Relaxed structures: amorphous Sb11Ge10Se79

A learned potential made each cell by melting and quenching, and DFT then relaxed it at 0 K.

A cell of the glass, with its volume free (Ge10Sb10Se77), relaxed in r2SCAN+rVV10:
97
Lattice="14.374 0 0 0 14.374 0 0 0 14.374" pbc="T T T"
Se 9.998 0.3 0.026
Se 10.617 5.573 0.105
Ge 0.878 13.295 0.421
Ge 2.025 5.928 0.572
Sb 3.038 9.221 0.617
Se 14.061 11.225 0.665
Se 8.683 1.974 0.851
Se 4.152 6.856 0.976
Sb 8.177 5.605 1.061
Se 2.009 3.619 1.26
Se 0.341 7.457 1.533
Se 5.231 10.24 1.533
Se 11.738 0.075 1.722
Se 8.005 8.125 1.664
Se 12.371 2.277 2.028
Ge 10.363 8.397 2.017
Se 5.419 2.481 2.115
Se 7.101 0.916 2.376
Se 1.471 0.027 2.459
Se 11.012 10.568 2.586
Se 4.2 12.049 2.689
Se 1.633 8.939 2.811
Se 7.843 11.97 2.89
Se 14.251 4.93 3.715
Se 10.622 6.955 3.922
Se 1.106 12.571 3.922
Se 11.359 2.999 4.055
Se 5.558 3.796 4.129
Ge 5.953 12.207 4.301
Se 7.794 4.386 4.411
Se 2.01 5.619 4.366
Se 13.182 12.723 4.458
Sb 9.29 10.612 4.604
Se 6.865 7.467 4.874
Se 12.63 7.624 4.917
Se 5.126 8.938 5.129
Sb 13.726 2.789 5.181
Se 9.944 13.066 5.189
Se 5.568 14.309 5.413
Sb 8.111 2.11 5.79
Se 12.087 9.641 6.046
Se 1.934 0.078 6.204
Se 6.203 10.78 6.205
Se 2.636 3.326 6.395
Se 1.693 6.851 6.386
Se 2.546 10.612 6.387
Sb 13.173 13.974 6.76
Se 6.608 6.158 6.91
Se 7.196 13.742 7.041
Se 10.098 2.892 7.338
Se 13.238 4.162 7.348
Se 10.818 13.038 7.396
Ge 1.134 4.812 7.519
Ge 2.062 12.504 7.571
Se 6.451 2.912 7.722
Se 2.496 1.584 8.02
Se 9.89 6.838 7.964
Ge 11.22 8.793 8.135
Sb 0.417 9.399 8.081
Se 14.192 12.188 8.477
Se 6.207 7.721 8.571
Se 9.518 10.352 8.752
Ge 8.459 2.959 9.04
Ge 8.458 8.272 9.272
Sb 6.144 0.172 9.359
Sb 4.165 10.393 9.389
Se 3.319 12.922 9.51
Se 12.907 8.468 9.722
Se 1.473 4.959 9.841
Se 6.922 12.052 9.823
Se 3.825 5.168 9.867
Sb 13.21 1.202 10.137
Se 1.908 9.253 10.164
Se 8.483 0.956 10.29
Se 8.893 4.799 10.477
Se 4.373 3.007 10.634
Se 11.467 13.627 10.804
Se 12.68 4.965 11.035
Se 0.789 0.28 11.549
Se 12.595 11.711 11.504
Se 8.287 8.104 11.692
Se 12.025 2.813 11.808
Se 4.776 9.924 11.937
Ge 6.662 11.349 12.07
Se 7.909 3.752 12.394
Se 8.747 10.231 12.538
Se 1.711 6.215 12.625
Se 13.687 6.171 12.752
Se 4.428 3.054 12.953
Se 4.306 13.927 13.057
Se 6.657 5.512 13.288
Se 2.624 12.274 13.51
Se 13.923 0.473 13.575
Se 2.153 2.51 13.581
Se 6.358 13.061 13.733
Se 12.063 11.534 13.802
Se 11.264 7.826 14.28

A cell of the glass, with its volume free (Ge10Sb12Se80), relaxed in r2SCAN+rVV10:
102
Lattice="14.6574 0 0 0 14.6574 0 0 0 14.6574" pbc="T T T"
Sb 10.683 5.785 0.013
Se 8.631 0.042 0.134
Sb 2.456 11.169 0.051
Se 0.617 4.296 0.168
Se 10.171 11.339 0.202
Se 4.704 0.535 0.267
Se 0.209 7.85 0.31
Se 12.35 12.081 0.427
Se 6.518 11.688 1.175
Ge 6.569 14.061 1.241
Se 8.099 2.388 1.734
Se 12.272 3.548 1.814
Se 14.642 0.658 2.048
Se 3.054 12.746 2.03
Se 1.72 4.734 2.204
Se 0.626 9.27 2.174
Sb 6.831 4.62 2.288
Se 7.452 8.592 2.338
Se 9.196 5.716 2.61
Se 4.177 7.323 2.62
Se 12.34 0.59 2.669
Sb 0.471 12.799 2.755
Se 11.16 9.495 2.868
Se 12.028 7.343 3.171
Ge 10.59 3.841 3.372
Se 4.754 1.435 3.511
Se 5.475 9.011 3.601
Se 12.218 13.107 3.633
Se 9.241 1.892 3.709
Se 6.356 14.299 3.651
Se 14.552 4.616 3.818
Ge 9.059 9.271 3.943
Se 0.283 8.197 4.314
Se 8.533 11.532 4.356
Se 3.414 6.158 4.527
Se 6.84 4.422 4.84
Sb 1.182 1.368 5.007
Se 4.987 2.947 5.239
Se 1.132 13.306 5.194
Ge 11.288 6.872 5.413
Se 2.296 8.021 5.476
Se 13.333 1.746 5.606
Se 11.307 4.523 5.575
Se 1.024 4.163 5.748
Se 9.181 7.901 5.898
Se 11.918 10.847 6.29
Ge 9.814 12.002 6.308
Sb 12.741 13.958 6.321
Se 10.108 14.328 6.327
Se 5.553 11.094 6.373
Se 12.903 7.359 7.088
Sb 4.164 13.209 7.115
Se 6.524 14.363 7.187
Se 2.638 1.366 7.316
Se 5.326 7.647 7.258
Se 6.344 1.861 8.092
Sb 11.589 9.255 8.334
Se 8.646 11.348 8.318
Se 2.4 9.885 8.395
Sb 5.032 9.878 8.594
Se 12.525 0.859 8.714
Se 4.105 4.243 8.784
Se 0.546 13.314 9.03
Ge 5.274 6.287 9.168
Se 1.845 4.673 9.271
Sb 1.152 1.426 9.423
Se 9.661 1.717 9.503
Se 10.534 3.921 9.662
Se 4.303 12.876 9.713
Se 7.408 5.377 9.756
Se 9.521 12.92 9.79
Se 0.117 7.728 9.909
Se 13.646 9.81 9.932
Se 8.308 7.526 10.045
Se 7.394 1.699 10.201
Se 12.939 6.305 10.206
Ge 13.117 13.84 10.199
Sb 2.131 11.566 10.37
Se 11.552 12.049 10.694
Se 3.267 1.195 10.966
Se 4.532 7.489 11.115
Sb 12.281 3.176 11.452
Se 1.66 4.968 11.597
Ge 6.752 8.088 11.757
Se 7.203 10.393 12.066
Se 13.777 0.285 12.201
Ge 2.748 2.986 12.414
Se 12.767 5.545 12.515
Se 3.978 12.386 12.944
Se 0.326 13.092 13.075
Se 10.615 2.437 13.284
Se 9.104 4.246 13.303
Se 4.735 3.902 13.388
Se 13.56 10.962 13.364
Se 9.11 12.885 13.414
Se 5.999 1.939 13.468
Se 7.164 6.915 13.783
Ge 5.617 10.902 13.783
Se 1.322 2.147 14.138
Se 9.273 7.942 14.136
Se 12.808 8.513 14.118
Se 4.203 9.157 14.519

A cell of the glass, with its volume free (Ge10Sb10Se77), relaxed in r2SCAN+rVV10:
97
Lattice="14.4863 0 0 0 14.4863 0 0 0 14.4863" pbc="T T T"
Se 8.929 7.728 0.025
Se 14.248 10.441 0.329
Se 5.131 2.717 0.493
Se 6.638 7.303 0.534
Sb 0.676 6.416 0.877
Ge 3.244 3.906 1.229
Se 4.223 12.252 1.246
Se 14.327 13.857 1.162
Sb 10.122 3.089 1.422
Se 13.173 4.92 1.601
Se 12.517 0.628 1.999
Se 8.242 4.805 2.052
Se 9.903 7.694 2.161
Se 10.955 13.356 2.178
Sb 6.36 13.499 2.178
Se 7.172 11.024 2.297
Se 4.006 5.818 2.411
Se 10.569 9.93 2.557
Se 1.96 2.456 2.65
Sb 14.209 3.589 3.536
Se 2.441 8.529 3.543
Se 9.393 1.728 3.58
Se 4.612 9.39 3.573
Se 13.242 11.107 3.823
Se 8.843 10.782 3.931
Ge 8.267 3.747 4.157
Se 1.001 12.047 4.176
Se 5.419 13.761 4.604
Sb 3.179 4.813 4.699
Se 0.725 5.691 4.664
Se 6.07 3.356 4.884
Sb 5.926 7.595 5.116
Se 13.597 9.198 5.202
Ge 1.441 9.899 5.167
Se 11.86 12.64 5.246
Se 11.544 4.543 5.519
Se 5.964 11.719 5.687
Se 2.235 14.245 5.686
Se 0.04 0.736 5.753
Se 3.19 1.946 5.803
Se 9.303 5.135 5.822
Se 11.782 2.397 6.42
Se 3.907 6.666 6.371
Se 10.054 8.787 6.785
Se 13.256 13.563 6.834
Se 9.261 12.813 7.181
Se 6.354 9.023 7.253
Se 2.55 9.785 7.252
Se 8.191 1.705 7.378
Sb 6.386 3.507 7.571
Se 6.958 12.588 7.605
Se 13.844 6.825 7.81
Se 4.099 2.234 7.985
Se 0.417 3.231 7.984
Se 8.29 7.854 8.024
Ge 10.077 10.751 8.146
Se 1.641 11.657 8.342
Se 3.339 13.284 8.545
Se 12.7 2.635 8.62
Se 12.346 11.163 8.785
Se 0.855 5.34 8.888
Se 10.657 6.109 9.559
Se 12.536 7.594 9.557
Sb 7.783 0.694 9.727
Se 4.156 8.478 10.113
Se 8.777 10.254 10.081
Se 4.697 12.281 10.152
Se 10.187 1.154 10.673
Se 6.43 2.681 10.673
Ge 11.732 11.532 11.045
Se 1.239 0.951 11.103
Se 0.734 9.594 11.065
Se 9.488 12.323 11.06
Se 8.181 4.488 11.272
Se 5.731 7.23 11.328
Se 3.35 1.984 11.376
Se 14.157 2.65 11.399
Sb 2.311 7.622 11.717
Se 10.065 6.289 11.832
Se 13.475 12.928 11.816
Se 3.21 12.139 12.017
Ge 9.651 2.854 12.225
Se 11.489 9.514 12.274
Se 11.596 4.082 12.871
Ge 13.745 9.158 12.855
Se 6.701 10.628 12.953
Se 6.141 14.285 13.161
Se 13.693 6.834 13.253
Ge 5.567 8.565 13.319
Se 12.93 2.05 13.357
Ge 5.044 12.218 13.508
Sb 3.796 0.873 13.672
Se 1.915 4.632 13.917
Se 3.296 8.738 13.941
Ge 13.139 12.443 14.121
Se 8.77 1.744 14.152
Se 10.799 12.822 14.397

A cell of the glass, with its volume free (Ge10Sb12Se81), relaxed in r2SCAN+rVV10:
103
Lattice="14.6963 0 0 0 14.6963 0 0 0 14.6963" pbc="T T T"
Se 7.417 13.484 0.061
Se 9.325 6.864 0.274
Se 11.063 11.778 0.357
Se 3.927 12.32 0.573
Se 2.926 7.17 0.719
Se 12.677 8.136 0.673
Se 6.428 8.72 0.923
Ge 1.585 12.943 1.007
Ge 5.21 6.659 1.086
Se 6.263 2.025 1.474
Se 10.321 5.158 1.517
Se 12.621 13.972 1.611
Se 14.256 4.854 1.701
Se 1.658 0.434 1.896
Ge 12.381 6.29 2.049
Se 2.877 3.664 2.21
Se 0.702 11.229 2.383
Se 9.236 14.283 2.546
Sb 13.662 1.504 2.649
Ge 7.166 0.627 3.199
Se 11.842 10.397 3.167
Se 5.558 6.021 3.38
Se 7.967 11.052 3.361
Sb 6.929 8.629 3.452
Se 11.368 2.61 3.575
Sb 2.858 5.831 3.646
Sb 13.413 12.506 3.568
Se 5.232 13.973 3.722
Se 9.119 7.313 4.142
Se 10.482 0.602 4.34
Se 12.22 6.188 4.425
Sb 2.784 2.312 4.466
Ge 9.963 10.7 4.589
Se 14.205 0.377 4.99
Se 7.933 1.792 5.148
Se 5.196 9.855 5.06
Se 14.428 6.337 5.216
Se 0.312 2.609 5.314
Se 3.317 8.632 5.478
Se 2.979 4.554 5.873
Se 9.589 8.731 5.929
Se 5.735 2.204 6.011
Ge 5.167 14.578 6.021
Se 14.512 8.473 6.194
Se 10.069 12.433 6.192
Se 1.953 12.754 6.475
Se 12.294 11.808 6.84
Se 6.575 12.937 6.955
Se 3.023 0.059 7.081
Se 6.691 5.433 7.183
Se 12.634 2.081 7.718
Se 12.353 4.473 7.678
Se 3.571 7.67 7.725
Se 5.854 7.5 7.963
Se 13.021 8.072 7.989
Se 13.08 13.657 8.003
Se 9.005 0.598 8.092
Se 10.012 4.267 8.224
Se 2.583 11.247 8.156
Se 7.744 10.187 8.506
Ge 10.609 2.09 8.999
Se 6.978 4.176 9.138
Se 5.258 2.557 9.257
Se 14.293 6.591 9.278
Se 2.145 4.293 9.467
Se 9.867 9.917 9.462
Sb 6.313 13.462 9.489
Se 9.985 7.57 9.608
Se 8.877 13.694 9.879
Se 6.261 10.934 10.184
Se 1.703 12.022 10.177
Se 14.205 11.131 10.279
Se 12.751 12.971 10.26
Se 1.03 8.122 10.389
Sb 0.105 3.372 10.802
Se 3.87 3.488 10.874
Se 0.857 0.928 11.069
Se 11.095 1.679 11.26
Se 3.77 7.116 11.65
Se 9.31 7.009 11.767
Se 12.402 9.065 12.182
Se 4.3 14.479 12.166
Se 7.054 1.878 12.289
Sb 9.343 3.269 12.418
Se 5.974 6.717 12.482
Sb 14.559 7.756 12.729
Sb 8.728 12.441 12.716
Se 12.099 5.116 12.81
Se 4.022 12.142 12.984
Se 1.205 4.223 13.062
Se 11.103 13.328 13.207
Ge 11.193 7.338 13.408
Se 1.195 9.834 13.484
Sb 3.579 8.896 13.557
Se 0.5 13.17 13.594
Sb 1.014 0.988 13.695
Se 3.738 0.95 13.986
Se 9.403 10.319 14.078
Se 13.194 1.867 14.196
Ge 13.797 4.171 14.182
Se 5.877 5.051 14.163
Ge 7.655 1.133 14.436
Se 9.793 2.108 14.692

A cell of the glass, with its volume free (Ge10Sb10Se77), relaxed in r2SCAN+rVV10:
97
Lattice="14.4172 0 0 0 14.4172 0 0 0 14.4172" pbc="T T T"
Se 3.479 9.968 0.208
Se 13.404 5.684 0.484
Ge 11.763 11.443 0.545
Sb 10.519 5.824 0.599
Ge 0.283 11.839 0.635
Se 13.479 9.799 0.883
Se 12.99 3.436 1.039
Se 7.727 5.804 0.974
Se 3.347 1.016 1.156
Se 12.984 13.371 1.23
Se 7.646 2.661 1.785
Se 9.768 11.367 1.843
Se 8.049 0.345 1.916
Se 3.48 6.724 1.966
Se 2.033 12.084 2.221
Se 1.737 14.392 2.558
Se 1.757 8.064 2.729
Se 6.308 10.566 2.714
Se 11.241 6.723 2.925
Se 5.21 12.63 2.919
Se 11.309 1.375 3.166
Se 0.73 3.089 3.39
Se 5.227 7.152 3.6
Se 8.829 3.394 3.744
Se 9.199 7.662 3.692
Se 6.953 13.932 3.836
Ge 10.641 12.06 4.011
Se 5.013 9.306 4.313
Se 0.882 6.991 4.623
Se 12.853 11.47 4.595
Sb 12.914 2.695 4.776
Se 10.372 14.331 4.772
Se 7.281 4.773 4.873
Se 12.484 9.214 5.101
Sb 5.692 2.886 5.546
Se 1.633 3.709 5.481
Se 1.748 11.385 5.527
Se 9.192 11.182 5.697
Se 3.364 0.424 5.831
Se 13.8 0.52 5.947
Se 9.335 7.307 5.985
Se 2.264 7.809 6.364
Ge 10.521 9.342 6.443
Se 5.585 12.032 6.447
Ge 1.384 1.584 6.542
Se 10.442 3.266 6.705
Ge 3.29 12.625 6.795
Se 7.356 1.3 6.885
Se 12.981 6.054 7.098
Se 1.23 9.766 7.163
Se 5.646 7.484 7.274
Se 4.483 4.184 7.514
Se 8.652 2.631 8.242
Se 7.244 8.886 8.184
Ge 11.329 4.858 8.255
Se 6.05 5.508 8.627
Se 6.509 12.341 8.565
Sb 3.902 0.81 8.848
Se 1.643 2.098 8.838
Se 10.945 9.409 8.827
Se 11.852 11.59 8.82
Sb 14.198 7.49 8.986
Se 2.679 12.896 9.039
Se 9.603 6.245 9.094
Se 10.042 12.92 9.495
Se 1.518 5.716 9.69
Se 6.055 10.314 9.671
Se 11.955 3.685 10.203
Se 12.695 0.282 10.903
Se 2.208 9.509 10.913
Se 4.716 3.756 11.094
Se 12.987 7.371 11.273
Sb 10.449 5.46 11.451
Se 4.18 1.437 11.578
Sb 3.496 7.341 11.568
Se 4.654 12.342 11.734
Ge 10.919 13.256 11.693
Se 7.498 7.28 11.896
Se 8.596 3.618 12.003
Sb 0.11 5.325 11.972
Se 1.754 1.681 12.144
Se 7.361 14.295 12.219
Se 8.302 10.849 12.609
Ge 2.846 11.031 12.619
Se 11.781 11.222 12.583
Se 13.542 1.106 12.89
Se 1.03 12.519 12.912
Se 9.519 0.198 13.088
Ge 7.331 5.239 13.127
Se 5.066 4.518 13.281
Se 1.862 6.544 13.426
Se 4.972 8.585 13.415
Sb 6.446 12.273 13.644
Se 11.747 2.614 13.653
Se 10.606 8.195 13.903
Sb 8.061 8.704 14.076
Se 2.196 2.567 14.289

A cell of the glass, with its volume free (Ge10Sb12Se81), relaxed in r2SCAN+rVV10:
103
Lattice="14.6623 0 0 0 14.6623 0 0 0 14.6623" pbc="T T T"
Se 7.439 10.192 0.237
Ge 5.876 8.383 0.361
Se 8.662 13.987 0.353
Sb 9.908 1.631 0.506
Se 14.284 8.819 0.551
Se 14.56 12.122 0.746
Se 12.039 9.512 0.887
Se 13.662 5.629 1.124
Se 7.029 6.473 1.218
Se 3.827 8.84 1.521
Se 14.391 14.391 1.529
Se 5.131 5.137 1.674
Se 12.772 3.636 2.092
Se 5.726 12.47 2.249
Se 8.515 2.954 2.286
Sb 10.298 12.74 2.576
Se 6.102 0.112 2.678
Se 0.516 8.665 2.751
Se 11.348 0.647 3.003
Se 1.701 2.819 2.994
Se 10.148 6.458 2.995
Ge 0.253 6.287 3.059
Se 9.344 9.867 3.131
Se 2.367 11.701 3.323
Sb 11.695 8.632 3.375
Se 2.257 5.034 3.549
Se 4.057 7.608 3.557
Ge 11.758 4.955 3.771
Se 12.471 11.792 3.852
Ge 9.695 1.957 4.075
Se 4.675 11.549 4.074
Se 7.529 13.929 4.395
Se 0.159 2.134 4.67
Se 7.215 5.079 4.83
Se 13.465 6.084 4.974
Se 1.227 11.443 5.304
Se 3.77 0.667 5.485
Se 10.945 3.495 5.49
Ge 9.628 10.399 5.457
Se 3.678 8.764 5.591
Se 8.212 1.058 5.716
Se 1.339 9.03 5.693
Se 11.025 12.386 5.65
Sb 1.077 0.046 5.914
Se 6.921 8.423 5.853
Se 12.958 0.466 6.317
Se 10.713 8.555 6.339
Se 7.399 10.66 6.351
Sb 9.063 5.456 6.575
Sb 5.972 3.659 6.672
Se 1.781 5.741 7.448
Se 4.181 12.156 7.601
Ge 3.837 14.543 7.667
Se 5.091 5.913 7.857
Se 7.053 7.216 7.961
Se 8.135 3.538 8.084
Se 14.449 4.615 8.053
Se 1.672 0.402 8.509
Se 12.432 1.048 8.513
Se 5.787 0.921 8.567
Se 0.341 10.931 8.649
Se 10.187 12.833 8.666
Sb 11.693 9.804 8.754
Se 3.687 8.843 9.037
Se 12.205 7.207 9.244
Sb 1.428 7.612 9.324
Sb 2.823 11.279 9.588
Se 12.234 13.654 9.598
Se 9.297 9.336 9.722
Se 0.231 3.382 10.003
Sb 3.394 3.805 10.006
Se 8.807 12.622 10.536
Ge 10.382 7.468 10.718
Ge 14.387 11.128 10.944
Se 8.571 5.933 11.007
Sb 6.079 0.717 11.19
Se 5.734 4.248 11.157
Se 2.412 6.002 11.244
Se 8.629 0.189 11.267
Se 12.162 10.742 11.35
Se 5.226 12.907 11.28
Se 6.11 9.62 11.654
Se 0.575 13.217 11.721
Se 10.823 3.829 11.781
Se 0.13 4.846 11.867
Se 2.891 2.205 12.016
Se 0.878 9.37 12.18
Se 13.393 1.19 12.712
Se 8.196 9.822 12.673
Se 5.333 7.698 12.785
Se 11.202 7.627 12.922
Se 12.784 3.491 13.046
Ge 4.661 3.413 13.085
Se 2.771 10.445 13.139
Se 8.122 2.72 13.324
Sb 9.607 5.588 13.379
Se 5.112 12.741 13.634
Ge 1.599 12.448 13.735
Se 3.268 14.059 14.284
Se 0.357 1.106 14.417
Se 6.089 2.054 14.411
Se 3.745 5.165 14.468
Se 10.685 12.777 14.649
